Relaxed crystal structures

LiLa2SbO6 (P21/c), relaxed in HSE06:
{"group": "P2_1/c", "cell": {"a": 5.609, "b": 5.776, "c": 9.714, "beta": 124.91}, "sites": [["Li", "2a", 0, 0, 0], ["La", "4e", 0.2364, 0.0513, 0.7491], ["Sb", "2d", 0.5, 0, 0.5], ["O", "4e", 0.1695, 0.1917, 0.4534], ["O", "4e", 0.2591, 0.718, 0.4476], ["O", "4e", 0.355, 0.031, 0.2611]]}

La9ErO15 (P1), relaxed in HSE06:
{"group": "P1", "cell": {"a": 6.734, "b": 7.251, "c": 9.875, "alpha": 72.28, "beta": 90.18, "gamma": 62.18}, "sites": [["La", "1a", 0, 0, 0], ["La", "1a", 0.057, 0.214, 0.2994], ["La", "1a", 0.1905, 0.6087, 0.395], ["La", "1a", 0.2572, 0.8092, 0.6985], ["La", "1a", 0.4003, 0.2023, 0.8031], ["La", "1a", 0.4662, 0.4104, 0.1043], ["La", "1a", 0.6544, 0.0113, 0.4975], ["La", "1a", 0.7936, 0.4081, 0.5954], ["La", "1a", 0.8589, 0.6087, 0.9047], ["Er", "1a", 0.585, 0.8263, 0.1981], ["O", "1a", 0.0234, 0.2861, 0.8191], ["O", "1a", 0.0187, 0.6061, 0.1509], ["O", "1a", 0.034, 0.921, 0.4769], ["O", "1a", 0.2243, 0.2089, 0.5438], ["O", "1a", 0.2383, 0.8823, 0.22], ["O", "1a", 0.24, 0.5244, 0.8805], ["O", "1a", 0.4171, 0.4901, 0.6195], ["O", "1a", 0.4463, 0.7987, 0.9615], ["O", "1a", 0.4362, 0.1197, 0.2744], ["O", "1a", 0.6219, 0.0793, 0.029], ["O", "1a", 0.6287, 0.3995, 0.3466], ["O", "1a", 0.6356, 0.7235, 0.6782], ["O", "1a", 0.8048, 0.697, 0.4083], ["O", "1a", 0.8278, 0.0071, 0.7508], ["O", "1a", 0.8428, 0.3125, 0.0771]]}
